Relaxed point defects in Mg2GeO4 (Pnma)

Each is one defect in a periodic cell, named by the atoms that it adds and removes. Nearby atoms may have rearranged, and its site needn't be the most stable one. Unless it was free, the lattice is the bulk crystal's, which may come from another functional.

Rh in place of one Mg atom (Ge16Mg31O64Rh, charge +2, atomic moments summing to 1 μB), loosely relaxed in r2SCAN:
112
Lattice="0 -6.0233 -9.8262 0 6.0233 -9.8262 10.2929 -6.0233 0" pbc="T T T"
Ge 0.968 -1.511 -17.482
Mg 5.147 -3.018 -17.202
Ge 9.306 -4.519 -16.919
O 6.095 -1.507 -16.184
O 0.7 1.5 -16.099
O 8.659 -5.91 -16.037
O 8.66 -3.129 -16.037
O 5.788 -4.523 -15.875
O 3.455 -3.134 -15.901
O 3.359 0.147 -15.942
O 0.947 -1.495 -15.741
Ge 4.185 -4.523 -15.049
Mg 10.272 -6.062 -14.686
Mg 7.455 -4.522 -14.688
Mg 10.268 -2.981 -14.684
Mg 2.805 -1.581 -14.738
Ge 6.132 -1.51 -14.433
O 9.36 -4.522 -13.729
O 6.843 -6.144 -13.582
O 6.843 -2.902 -13.581
O 4.512 -1.485 -13.641
O 9.664 -7.549 -13.393
O 1.696 -2.904 -13.446
O 1.694 -0.13 -13.436
O 4.198 -4.523 -13.295
Ge 0.978 -1.523 -12.575
Mg 5.137 -6.031 -12.289
Mg 2.281 -4.522 -12.337
Mg 5.137 -3.014 -12.288
Mg 5.161 -0.006 -12.286
Mg 2.299 1.501 -12.31
Mg 7.976 -7.532 -12.244
Mg 7.976 -1.512 -12.244
Ge 9.321 -4.522 -11.973
O 6.08 -7.525 -11.275
O 6.081 -1.52 -11.275
O 0.602 -4.523 -11.169
O 8.571 -9.156 -11.13
O 8.594 -5.912 -11.127
O 8.597 -3.131 -11.127
O 8.569 0.112 -11.129
O 0.632 1.501 -11.148
O 3.407 -5.922 -10.977
O 3.409 -3.122 -10.977
O 3.455 0.12 -11.009
O 5.78 1.5 -10.972
O 3.457 2.881 -11.01
O 5.737 -4.523 -10.916
O 0.96 -1.527 -10.822
O 0.961 4.531 -10.821
Ge 4.116 -4.522 -10.157
Ge 4.181 1.5 -10.148
Mg 10.245 -9.043 -9.864
Mg 2.87 -7.594 -9.909
Mg 2.868 -1.453 -9.905
Mg 10.243 0.001 -9.866
Mg 7.471 -4.522 -9.805
Mg 0.004 -0.009 -9.835
Mg 7.439 1.501 -9.805
Mg 0.005 3.012 -9.835
Ge 6.13 -7.528 -9.528
Ge 6.13 -1.518 -9.528
O 9.335 -10.545 -8.827
O 9.373 -4.521 -8.816
O 6.846 -8.915 -8.669
O 4.518 -7.504 -8.702
O 6.847 -6.131 -8.674
O 6.847 -2.915 -8.673
O 4.519 -1.541 -8.701
O 6.848 -0.13 -8.669
O 9.681 -7.552 -8.508
O 1.643 -6.029 -8.457
O 1.635 -3.012 -8.461
O 9.686 -1.486 -8.507
O 1.741 -0.183 -8.533
O 1.743 3.185 -8.533
O 4.118 -4.526 -8.356
O 4.199 1.501 -8.398
Ge 0.963 -1.511 -7.657
Mg 5.208 -6.044 -7.392
Mg 5.208 -3.002 -7.392
Mg 5.148 -0.003 -7.377
Mg 2.328 1.5 -7.402
Mg 7.986 -7.53 -7.343
Rh 2.354 -4.524 -7.327
Mg 7.987 -1.511 -7.342
Ge 9.318 -4.521 -7.068
O 6.094 -1.514 -6.358
O 0.635 1.501 -6.256
O 8.592 -5.913 -6.223
O 8.594 -3.128 -6.223
O 5.733 -4.523 -6.061
O 3.357 -3.179 -6.121
O 3.455 0.112 -6.075
O 0.946 -1.526 -5.916
Ge 4.173 -4.527 -5.198
Mg 10.283 -6.02 -4.909
Mg 7.468 -4.522 -4.88
Mg 10.283 -3.024 -4.909
Mg 2.803 -1.439 -4.913
Ge 6.132 -1.511 -4.608
O 9.338 -4.523 -3.91
O 6.839 -6.133 -3.766
O 6.839 -2.911 -3.766
O 4.51 -1.537 -3.817
O 9.664 -7.516 -3.566
O 1.692 -2.891 -3.61
O 1.698 -0.118 -3.62
O 4.185 -4.523 -3.475
Ge 0.978 -1.497 -2.748
Mg 5.161 -3.017 -2.461
Ge 9.286 -4.522 -2.163

Rh in place of one Mg atom (Ge16Mg31O64Rh, charge +3, atomic moments summing to 1.9 μB), relaxed in HSE06:
112
Lattice="0 -6.0233 -9.8262 0 6.0233 -9.8262 10.2929 -6.0233 0" pbc="T T T"
Ge 1 -1.523 -17.469
Mg 5.146 -3.002 -17.188
Ge 9.331 -4.549 -16.841
O 6.099 -1.495 -16.168
O 8.63 -5.965 -16.077
O 8.602 -3.15 -16.082
O 0.642 1.479 -16.078
O 5.769 -4.516 -15.878
O 3.437 -3.124 -15.898
O 3.419 0.128 -15.926
O 0.955 -1.497 -15.759
Ge 4.173 -4.509 -15.061
Mg 2.868 -1.494 -14.767
Mg 7.421 -4.522 -14.688
Mg 0.001 -0.015 -14.703
Ge 6.128 -1.497 -14.427
O 9.344 -4.518 -13.734
O 6.855 -6.154 -13.592
O 6.848 -2.897 -13.593
O 4.531 -1.507 -13.615
O 9.665 -7.55 -13.4
O 1.653 -2.941 -13.401
O 1.699 -0.144 -13.446
O 4.223 -4.521 -13.316
Ge 0.976 -1.516 -12.592
Mg 7.962 -7.503 -12.271
Mg 5.17 -6.026 -12.29
Mg 2.406 -4.504 -12.347
Mg 5.146 -3.013 -12.283
Mg 7.94 -1.63 -12.3
Mg 5.137 -0.015 -12.291
Mg 2.325 1.475 -12.329
Ge 9.324 -4.544 -11.987
O 6.098 -7.543 -11.253
O 6.12 -1.508 -11.265
O 0.638 1.498 -11.175
O 8.597 -9.224 -11.082
O 8.604 -5.916 -11.131
O 0.599 -4.635 -11.079
O 8.64 -3.135 -11.141
O 8.777 0.027 -11.078
O 3.429 -5.911 -10.968
O 3.428 -3.149 -10.99
O 3.443 0.093 -10.994
O 5.762 1.491 -10.96
O 3.436 2.861 -10.998
O 5.766 -4.523 -10.949
O 0.928 -1.533 -10.848
O 0.9 4.613 -10.828
Ge 4.172 -4.517 -10.135
Ge 4.155 1.473 -10.148
Mg 2.965 -7.591 -9.923
Mg 2.836 -1.512 -9.868
Mg 0.019 2.934 -9.87
Mg 10.272 -8.96 -9.787
Mg 7.455 -4.514 -9.789
Mg -0.001 -0.002 -9.829
Mg 7.326 1.565 -9.735
Ge 6.136 -7.5 -9.51
Ge 6.12 -1.509 -9.521
O 9.391 -10.639 -8.83
O 9.363 -4.493 -8.809
O 6.855 -8.888 -8.659
O 4.529 -7.518 -8.698
O 6.847 -6.12 -8.664
O 6.863 -2.877 -8.668
O 4.525 -1.503 -8.708
O 6.862 -0.114 -8.69
O 1.513 -6.054 -8.579
O 9.694 -1.389 -8.579
O 1.694 3.197 -8.575
O 9.654 -7.524 -8.483
O 1.651 -2.891 -8.517
O 1.687 -0.11 -8.527
O 4.171 -4.518 -8.392
O 4.193 1.516 -8.405
Ge 0.967 -1.482 -7.67
Mg 5.154 -6.011 -7.366
Mg 2.351 -4.396 -7.357
Mg 5.146 -3.013 -7.374
Mg 5.122 -0.001 -7.367
Mg 2.329 1.477 -7.386
Mg 7.966 -7.5 -7.329
Mg 7.885 -1.522 -7.311
Ge 9.315 -4.51 -7.065
O 8.639 -3.085 -6.256
O 6.069 -1.505 -6.341
O 0.627 1.523 -6.257
O 8.592 -5.883 -6.211
O 3.443 -3.129 -6.064
O 3.437 0.128 -6.065
O 5.76 -4.519 -6.042
O 0.947 -1.508 -5.923
Ge 4.163 -4.528 -5.231
Mg 10.291 -6.012 -4.954
Mg 2.87 -1.504 -4.969
Mg 7.423 -4.533 -4.89
Mg -0.001 -3.013 -4.916
Mg -0.001 3.01 -4.915
Ge 6.118 -1.518 -4.596
O 9.336 -4.53 -3.897
O 6.854 -2.903 -3.759
O 4.522 -1.51 -3.779
O 6.872 -6.154 -3.732
O 9.649 -7.506 -3.579
O 1.689 -2.877 -3.576
O 1.662 -0.062 -3.581
O 4.192 -4.532 -3.49
Ge 0.96 -1.476 -2.816
Mg 5.144 -3.024 -2.47
Ge 9.291 -4.504 -2.188
Rh 0 -0.001 -0.003

Rh in place of one Mg atom (Ge16Mg31O64Rh, charge +2, atomic moments summing to 1 μB), loosely relaxed in HSE06:
112
Lattice="0 -6.0233 -9.8262 0 6.0233 -9.8262 10.2929 -6.0233 0" pbc="T T T"
Ge 0.994 -1.526 -17.484
Mg 5.149 -3.009 -17.189
Ge 9.335 -4.551 -16.853
O 6.101 -1.5 -16.17
O 8.614 -5.945 -16.059
O 8.605 -3.151 -16.08
O 0.64 1.487 -16.07
O 5.769 -4.518 -15.873
O 3.442 -3.127 -15.896
O 3.429 0.123 -15.92
O 0.955 -1.502 -15.763
Ge 4.171 -4.513 -15.057
Mg 2.862 -1.499 -14.771
Mg 7.433 -4.526 -14.694
Mg 0 -0.01 -14.717
Mg -0.001 3.009 -14.741
Ge 6.133 -1.502 -14.427
O 9.345 -4.517 -13.729
O 6.85 -6.152 -13.588
O 6.853 -2.895 -13.59
O 4.533 -1.504 -13.617
O 9.668 -7.54 -13.407
O 1.664 -2.929 -13.41
O 1.7 -0.137 -13.446
O 4.214 -4.519 -13.313
Ge 0.977 -1.512 -12.595
Mg 7.97 -7.511 -12.263
Mg 5.161 -6.025 -12.288
Mg 2.375 -4.515 -12.336
Mg 5.148 -3.012 -12.286
Mg 7.957 -1.587 -12.28
Mg 5.136 -0.008 -12.288
Mg 2.317 1.486 -12.325
Ge 9.321 -4.53 -11.983
O 6.096 -7.537 -11.257
O 6.111 -1.505 -11.264
O 0.631 1.507 -11.166
O 8.599 -9.186 -11.106
O 8.603 -5.908 -11.131
O 0.608 -4.589 -11.1
O 8.628 -3.13 -11.134
O 8.705 0.072 -11.084
O 3.436 -5.911 -10.975
O 5.766 -4.519 -10.951
O 3.437 -3.143 -10.987
O 3.443 0.108 -10.989
O 5.761 1.5 -10.962
O 3.437 2.878 -10.989
O 0.938 -1.52 -10.851
O 0.91 4.588 -10.832
Ge 4.17 -4.52 -10.138
Ge 4.159 1.49 -10.143
Mg 2.922 -7.565 -9.892
Mg 2.838 -1.508 -9.868
Mg 10.282 -8.981 -9.812
Mg 7.453 -4.518 -9.79
Mg -0.001 -0.002 -9.829
Rh 10.29 -0.002 -9.83
Mg 7.37 1.539 -9.766
Mg 0.009 2.954 -9.846
Ge 6.132 -7.515 -9.514
Ge 6.122 -1.506 -9.52
O 9.381 -10.614 -8.825
O 9.354 -4.507 -8.806
O 6.854 -8.904 -8.669
O 4.53 -7.525 -8.695
O 6.848 -6.134 -8.668
O 6.854 -2.882 -8.67
O 4.525 -1.507 -8.706
O 6.854 -0.115 -8.682
O 1.586 -6.098 -8.575
O 9.684 -1.438 -8.557
O 1.692 3.159 -8.551
O 9.66 -7.534 -8.491
O 1.663 -2.897 -8.523
O 1.687 -0.119 -8.526
O 4.18 -4.522 -8.394
O 4.195 1.512 -8.4
Ge 0.97 -1.497 -7.674
Mg 5.155 -6.018 -7.369
Mg 2.334 -4.44 -7.378
Mg 5.143 -3.013 -7.372
Mg 5.13 -0.001 -7.369
Mg 2.321 1.484 -7.394
Mg 7.974 -7.513 -7.332
Mg 7.915 -1.511 -7.322
Ge 9.315 -4.515 -7.062
O 6.077 -1.507 -6.345
O 0.623 1.513 -6.251
O 8.591 -5.89 -6.212
O 8.627 -3.098 -6.248
O 3.439 -3.132 -6.067
O 3.441 0.126 -6.069
O 5.758 -4.521 -6.041
O 0.946 -1.51 -5.928
Ge 4.159 -4.524 -5.23
Mg 2.858 -1.501 -4.963
Mg 10.291 -6.017 -4.94
Mg 7.43 -4.527 -4.886
Mg -0.001 3.01 -4.915
Ge 6.12 -1.513 -4.6
O 9.337 -4.524 -3.894
O 6.849 -2.899 -3.761
O 4.522 -1.508 -3.784
O 6.862 -6.149 -3.738
O 9.651 -7.514 -3.588
O 1.687 -2.877 -3.577
O 1.678 -0.082 -3.598
O 4.19 -4.526 -3.488
Ge 0.956 -1.476 -2.805
Mg 5.142 -3.017 -2.468
Ge 9.298 -4.5 -2.173

Rh in place of one Mg atom (Ge16Mg31O64Rh, charge +1), loosely relaxed in HSE06:
112
Lattice="0 -6.0233 -9.8262 0 6.0233 -9.8262 10.2929 -6.0233 0" pbc="T T T"
Ge 0.988 -1.523 -17.496
Mg 5.146 -3.01 -17.193
Ge 9.321 -4.535 -16.873
O 6.097 -1.502 -16.17
O 8.603 -5.924 -16.052
O 8.6 -3.141 -16.062
O 0.628 1.493 -16.078
O 5.769 -4.518 -15.87
O 3.445 -3.128 -15.895
O 3.434 0.119 -15.911
O 0.953 -1.505 -15.765
Ge 4.17 -4.515 -15.056
Mg 2.849 -1.504 -14.771
Mg 7.446 -4.522 -14.7
Mg -0.001 -0.005 -14.731
Ge 6.131 -1.503 -14.426
O 9.347 -4.518 -13.723
O 6.846 -6.148 -13.588
O 6.85 -2.892 -13.587
O 4.53 -1.504 -13.615
O 9.668 -7.535 -13.41
O 1.676 -2.915 -13.418
O 1.698 -0.13 -13.443
O 4.206 -4.518 -13.311
Ge 0.974 -1.509 -12.595
Mg 7.975 -7.519 -12.256
Mg 5.154 -6.024 -12.287
Mg 2.343 -4.523 -12.325
Mg 5.148 -3.012 -12.285
Mg 7.974 -1.549 -12.259
Mg 5.141 -0.005 -12.287
Mg 2.314 1.495 -12.322
Ge 9.319 -4.526 -11.978
O 6.093 -7.534 -11.258
O 6.105 -1.504 -11.261
O 0.627 1.505 -11.163
O 8.597 -9.167 -11.123
O 8.6 -5.907 -11.132
O 0.613 -4.561 -11.128
O 8.612 -3.133 -11.133
O 8.66 0.098 -11.095
O 3.446 -5.905 -10.982
O 5.77 -4.517 -10.954
O 3.443 -3.136 -10.985
O 3.449 0.113 -10.985
O 5.77 1.5 -10.958
O 3.447 2.884 -10.986
O 0.94 -1.517 -10.851
O 0.95 4.532 -10.84
Ge 4.172 -4.517 -10.141
Ge 4.168 1.497 -10.142
Mg 2.875 -7.545 -9.886
Mg 2.836 -1.507 -9.865
Mg 10.291 -9.016 -9.815
Mg 10.292 -6.025 -9.829
Mg 7.456 -4.518 -9.792
Rh 10.289 -0.01 -9.826
Mg 7.416 1.52 -9.771
Mg 0.001 2.99 -9.842
Ge 6.124 -7.521 -9.515
Ge 6.12 -1.508 -9.516
O 9.342 -10.559 -8.819
O 9.351 -4.509 -8.807
O 6.844 -8.909 -8.671
O 4.521 -7.526 -8.7
O 6.842 -6.138 -8.672
O 6.848 -2.889 -8.673
O 4.522 -1.509 -8.704
O 6.844 -0.12 -8.676
O 1.632 -6.121 -8.563
O 9.664 -7.531 -8.495
O 1.68 -2.894 -8.525
O 9.676 -1.469 -8.525
O 1.692 -0.119 -8.526
O 1.694 3.139 -8.534
O 4.187 -4.521 -8.397
O 4.198 1.508 -8.399
Ge 0.972 -1.501 -7.68
Mg 5.15 -6.021 -7.371
Mg 2.319 -4.476 -7.397
Mg 5.143 -3.014 -7.372
Mg 5.138 -0.001 -7.371
Mg 2.316 1.492 -7.401
Mg 7.977 -7.521 -7.335
Mg 7.946 -1.504 -7.331
Ge 9.317 -4.518 -7.063
O 6.084 -1.508 -6.345
O 8.592 -5.896 -6.215
O 8.616 -3.112 -6.239
O 0.623 1.508 -6.247
O 3.441 -3.133 -6.07
O 3.445 0.122 -6.069
O 5.761 -4.521 -6.042
O 0.945 -1.51 -5.935
Ge 4.16 -4.523 -5.231
Mg 2.845 -1.504 -4.956
Mg 7.442 -4.522 -4.886
Mg -0.001 -3.014 -4.916
Mg -0.001 0.001 -4.927
Mg 0 3.01 -4.916
Ge 6.121 -1.511 -4.601
O 9.339 -4.521 -3.895
O 6.846 -2.898 -3.763
O 4.522 -1.508 -3.787
O 6.857 -6.146 -3.745
O 9.663 -7.521 -3.581
O 1.691 -2.887 -3.596
O 1.688 -0.103 -3.606
O 4.194 -4.524 -3.488
Ge 0.97 -1.493 -2.786
Mg 5.145 -3.016 -2.464
Ge 9.303 -4.503 -2.164

Rh in place of one Mg atom (Ge16Mg31O64Rh, atomic moments summing to 1 μB), loosely relaxed in HSE06:
112
Lattice="0 -6.0233 -9.8262 0 6.0233 -9.8262 10.2929 -6.0233 0" pbc="T T T"
Ge 1.04 -1.535 -17.485
Mg 5.145 -3.018 -17.211
Ge 9.306 -4.526 -16.887
O 6.084 -1.516 -16.185
O 0.617 1.489 -16.09
O 8.585 -5.906 -16.043
O 8.598 -3.133 -16.048
O 5.765 -4.518 -15.874
O 3.444 -3.128 -15.897
O 3.471 0.112 -15.869
O 0.952 -1.522 -15.743
Ge 4.165 -4.516 -15.062
Mg 2.829 -1.505 -14.764
Mg 10.289 -6.03 -14.743
Mg 7.45 -4.517 -14.705
Ge 6.097 -1.511 -14.441
O 9.344 -4.513 -13.719
O 6.835 -6.141 -13.592
O 6.834 -2.889 -13.595
O 4.507 -1.518 -13.61
O 9.661 -7.523 -13.416
O 1.68 -2.905 -13.426
O 1.687 -0.119 -13.434
O 4.192 -4.521 -13.316
Ge 0.966 -1.509 -12.599
Mg 7.975 -7.506 -12.255
Mg 5.143 -6.021 -12.288
Mg 2.307 -4.527 -12.325
Mg 5.129 -3.012 -12.289
Mg 7.952 -1.507 -12.27
Mg 5.148 0.007 -12.286
Mg 2.305 1.506 -12.323
Ge 9.316 -4.502 -11.972
O 6.09 -7.524 -11.264
O 6.068 -1.514 -11.264
O 0.572 -4.545 -11.203
O 8.376 0.199 -11.246
O 0.62 1.509 -11.16
O 8.607 -9.107 -11.142
O 8.589 -5.888 -11.137
O 8.601 -3.11 -11.135
O 3.448 -5.902 -10.989
O 5.765 -4.512 -10.96
O 3.431 -3.137 -10.983
O 3.436 0.12 -10.984
O 5.743 1.519 -10.953
O 3.429 2.902 -10.985
O 0.939 -1.512 -10.854
O 0.98 4.502 -10.848
Ge 4.166 -4.517 -10.144
Ge 4.145 1.513 -10.145
Mg 2.855 -7.517 -9.852
Mg 2.828 -1.507 -9.869
Mg 10.28 -9.044 -9.844
Mg 10.287 -6.024 -9.832
Mg 7.454 -4.518 -9.795
Mg 7.427 1.492 -9.814
Mg 0.001 3.018 -9.821
Ge 6.136 -7.539 -9.519
Ge 6.116 -1.508 -9.521
O 9.302 -10.529 -8.816
O 9.343 -4.514 -8.81
O 6.853 -8.927 -8.681
O 4.538 -7.544 -8.712
O 6.845 -6.145 -8.681
O 6.851 -2.887 -8.681
O 4.517 -1.513 -8.704
O 6.833 -0.123 -8.675
O 9.661 -7.535 -8.505
O 1.679 -2.916 -8.53
O 9.711 -1.479 -8.463
O 1.692 -0.139 -8.528
O 1.675 3.079 -8.525
O 1.901 -6.226 -8.421
O 4.213 -4.511 -8.401
O 4.191 1.498 -8.4
Ge 0.965 -1.524 -7.692
Mg 5.135 -6.031 -7.378
Mg 2.328 -4.521 -7.395
Mg 5.152 -3.013 -7.375
Mg 5.14 -0.004 -7.377
Mg 2.306 1.479 -7.409
Mg 7.976 -7.533 -7.342
Mg 7.975 -1.499 -7.34
Ge 9.316 -4.517 -7.065
O 6.09 -1.505 -6.348
O 8.594 -5.907 -6.231
O 8.601 -3.12 -6.239
O 0.621 1.495 -6.248
O 5.774 -4.508 -6.055
O 3.447 -3.136 -6.069
O 3.446 0.116 -6.073
O 0.937 -1.513 -5.946
Ge 4.183 -4.515 -5.224
Mg 2.832 -1.508 -4.96
Mg 10.288 -9.037 -4.919
Mg 10.285 -6.02 -4.921
Mg 7.452 -4.521 -4.9
Mg 10.287 -3.013 -4.92
Ge 6.117 -1.509 -4.603
O 9.329 -4.504 -3.922
O 6.809 -6.137 -3.796
O 6.839 -2.897 -3.767
O 4.516 -1.506 -3.791
O 9.664 -7.517 -3.576
O 1.683 -2.891 -3.615
O 1.698 -0.121 -3.622
O 4.197 -4.509 -3.48
Ge 0.974 -1.498 -2.777
Mg 5.136 -3.006 -2.454
Ge 9.242 -4.495 -2.18
Rh 10.283 -6.025 -0.013

Rh in place of one Mg atom (Ge16Mg31O64Rh, charge -1), loosely relaxed in HSE06:
112
Lattice="0 -6.0233 -9.8262 0 6.0233 -9.8262 10.2929 -6.0233 0" pbc="T T T"
Ge 0.932 -1.516 -17.519
Mg 5.154 -2.999 -17.218
Ge 9.331 -4.574 -16.887
O 6.104 -1.5 -16.185
O 8.613 -3.169 -16.063
O 0.632 1.471 -16.068
O 8.598 -5.939 -16.029
O 5.794 -4.515 -15.888
O 3.495 -3.11 -15.942
O 3.438 0.131 -15.915
O 0.954 -1.497 -15.78
Ge 4.194 -4.488 -15.079
Mg 2.816 -1.485 -14.77
Mg 0.009 2.974 -14.756
Mg 7.475 -4.53 -14.717
Mg 0.036 -0.078 -14.653
Ge 6.13 -1.5 -14.44
O 9.357 -4.552 -13.712
O 1.866 -2.89 -13.666
O 6.851 -6.143 -13.597
O 6.856 -2.891 -13.604
O 4.54 -1.495 -13.626
O 9.703 -7.659 -13.374
O 1.666 -0.254 -13.362
O 4.254 -4.513 -13.333
Ge 1.011 -1.779 -12.522
Mg 2.379 -4.482 -12.447
Mg 5.17 -6.015 -12.287
Mg 5.169 -2.996 -12.291
Mg 7.981 -1.513 -12.257
Mg 5.152 0.009 -12.284
Mg 2.267 1.39 -12.326
Mg 8.021 -7.617 -12.225
Ge 9.311 -4.538 -11.966
O 0.772 -3.645 -11.618
O 6.09 -7.523 -11.265
O 6.093 -1.5 -11.255
O 8.569 -9.219 -11.077
O 8.598 -5.928 -11.131
O 8.552 -3.157 -11.14
O 8.497 0.113 -11.147
O 0.605 1.568 -11.141
O 3.418 -5.863 -11.007
O 5.767 -4.527 -10.958
O 3.506 -3.071 -10.998
O 3.465 0.149 -10.979
O 5.758 1.531 -10.97
O 3.447 2.932 -10.984
O 0.903 4.513 -10.874
O 1.011 -1.333 -10.805
Ge 4.156 -4.49 -10.161
Ge 4.166 1.545 -10.149
Mg 2.8 -7.505 -9.87
Mg 2.837 -1.458 -9.868
Mg 7.45 -4.518 -9.796
Mg 10.229 -2.985 -9.813
Mg 0.015 -2.939 -9.841
Mg 0.019 0.043 -9.819
Mg 7.457 1.524 -9.843
Ge 6.113 -7.511 -9.522
Ge 6.126 -1.493 -9.509
O 9.316 -10.504 -8.817
O 9.316 -4.539 -8.795
O 6.826 -8.9 -8.681
O 4.509 -7.497 -8.715
O 6.833 -6.13 -8.675
O 6.813 -2.9 -8.67
O 4.52 -1.491 -8.696
O 6.832 -0.106 -8.668
O 1.592 -6.123 -8.576
O 1.733 3.168 -8.551
O 9.677 -7.505 -8.488
O 1.697 -2.874 -8.516
O 1.71 -0.086 -8.482
O 4.176 -4.513 -8.413
O 4.205 1.52 -8.406
O 9.6 -1.757 -8.322
Ge 0.983 -1.484 -7.675
Mg 5.148 -6.012 -7.375
Mg 2.288 -4.519 -7.43
Mg 5.127 -3.008 -7.376
Mg 5.149 0.011 -7.381
Mg 2.314 1.549 -7.41
Mg 7.991 -7.548 -7.341
Mg 7.953 -1.556 -7.271
Ge 9.29 -4.521 -7.049
O 6.076 -1.51 -6.336
O 0.611 1.502 -6.262
O 8.605 -5.935 -6.215
O 8.545 -3.193 -6.138
O 3.449 -3.121 -6.073
O 3.459 0.138 -6.061
O 5.766 -4.519 -6.035
O 0.949 -1.514 -5.93
Ge 4.163 -4.515 -5.234
Mg 2.839 -1.496 -4.955
Mg 10.267 -6.037 -4.905
Mg 0.038 2.966 -4.91
Mg 7.487 -4.521 -4.814
Ge 6.121 -1.507 -4.591
O 6.845 -6.148 -3.759
O 9.373 -4.584 -3.823
O 4.516 -1.494 -3.785
O 6.82 -2.897 -3.743
O 9.664 -7.576 -3.6
O 1.699 -2.928 -3.619
O 1.691 -0.137 -3.604
O 4.18 -4.525 -3.49
Ge 0.968 -1.54 -2.793
Mg 5.119 -3.003 -2.463
Ge 9.496 -4.532 -2.047
Rh 10.197 -5.963 -0.139

Si in place of one Mg atom (Ge16Mg31O64Si), loosely relaxed in r2SCAN:
112
Lattice="0 -6.0233 -9.8262 0 6.0233 -9.8262 10.2929 -6.0233 0" pbc="T T T"
Ge 1.539 -1.415 -17.361
Mg 5.129 -3 -17.191
Ge 9.362 -4.579 -16.922
O 6.094 -1.504 -16.17
O 8.583 -5.918 -16.062
O 8.627 -3.169 -16.11
O 0.656 1.467 -16.095
O 5.768 -4.508 -15.875
O 3.432 -3.13 -15.891
O 3.453 0.126 -15.874
O 0.836 -1.607 -15.655
Ge 4.159 -4.523 -15.055
Mg 10.272 -6.091 -14.75
Mg 2.792 -1.505 -14.764
Mg 0.01 2.977 -14.762
Mg 7.461 -4.526 -14.73
Ge 6.113 -1.503 -14.419
O 9.354 -4.535 -13.736
O 6.857 -6.142 -13.594
O 6.847 -2.901 -13.589
O 4.508 -1.51 -13.599
O 9.632 -7.558 -13.357
O 1.652 -2.959 -13.363
O 1.691 -0.137 -13.416
O 4.204 -4.521 -13.305
Ge 0.956 -1.524 -12.577
Mg 5.175 -6.02 -12.303
Mg 2.331 -4.552 -12.302
Mg 5.133 -3.017 -12.274
Mg 5.12 0.004 -12.282
Mg 2.305 1.499 -12.312
Mg 7.971 -7.527 -12.236
Mg 7.971 -1.565 -12.245
Ge 9.325 -4.516 -11.979
O 6.114 -7.532 -11.273
O 6.101 -1.492 -11.271
O 0.629 1.543 -11.156
O 8.562 -9.213 -11.102
O 8.6 -5.903 -11.12
O 0.569 -4.641 -11.089
O 8.594 -3.129 -11.13
O 3.495 -5.952 -11.046
O 5.769 -4.511 -10.952
O 3.423 -3.159 -10.977
O 8.806 0.018 -10.978
O 3.439 0.121 -10.976
O 5.767 1.508 -10.957
O 3.446 2.912 -11.007
O 0.933 -1.513 -10.826
O 0.852 4.675 -10.839
Ge 4.151 -4.558 -10.141
Ge 4.151 1.523 -10.135
Mg 2.827 -7.53 -9.893
Mg 2.833 -1.512 -9.851
Si 0.063 -5.997 -9.795
Mg 7.459 -4.51 -9.797
Mg 0.033 -3.004 -9.804
Mg 10.288 -2.944 -9.762
Mg 0.013 0.035 -9.824
Mg 7.412 1.541 -9.757
Ge 6.126 -7.511 -9.522
Ge 6.133 -1.492 -9.518
O 1.524 -5.661 -9.069
O 9.401 -10.631 -8.889
O 9.328 -4.489 -8.811
O 6.851 -8.901 -8.66
O 4.519 -7.521 -8.715
O 6.845 -6.128 -8.663
O 6.888 -2.867 -8.68
O 4.53 -1.507 -8.703
O 9.791 -1.198 -8.713
O 6.848 -0.09 -8.68
O 1.635 3.047 -8.62
O 9.66 -7.527 -8.501
O 1.707 -2.844 -8.527
O 1.686 -0.095 -8.528
O 4.208 -4.528 -8.392
O 4.21 1.513 -8.388
Ge 0.971 -1.477 -7.668
Mg 2.287 -4.519 -7.519
Mg 5.135 -6.024 -7.356
Mg 5.165 -3.01 -7.375
Mg 8.074 -1.486 -7.403
Mg 5.149 0.003 -7.369
Mg 2.279 1.531 -7.435
Mg 7.978 -7.533 -7.34
Ge 9.316 -4.519 -7.062
O 6.115 -1.5 -6.373
O 8.575 -5.912 -6.215
O 8.582 -3.126 -6.239
O 0.613 1.452 -6.223
O 3.445 -3.105 -6.086
O 3.446 0.107 -6.08
O 5.766 -4.51 -6.047
O 0.937 -1.521 -5.918
Ge 4.153 -4.494 -5.225
Mg 2.842 -1.498 -4.955
Mg 10.266 -6.045 -4.933
Mg 7.431 -4.523 -4.895
Mg 10.258 -3.05 -4.892
Ge 6.138 -1.51 -4.625
O 9.3 -4.566 -3.879
O 6.845 -2.902 -3.759
O 4.531 -1.502 -3.8
O 6.848 -6.142 -3.726
O 9.632 -7.541 -3.603
O 1.681 -2.878 -3.58
O 1.668 -0.098 -3.62
O 4.19 -4.505 -3.47
Ge 0.935 -1.479 -2.782
Mg 5.142 -3.002 -2.469
Ge 9.285 -4.551 -2.142
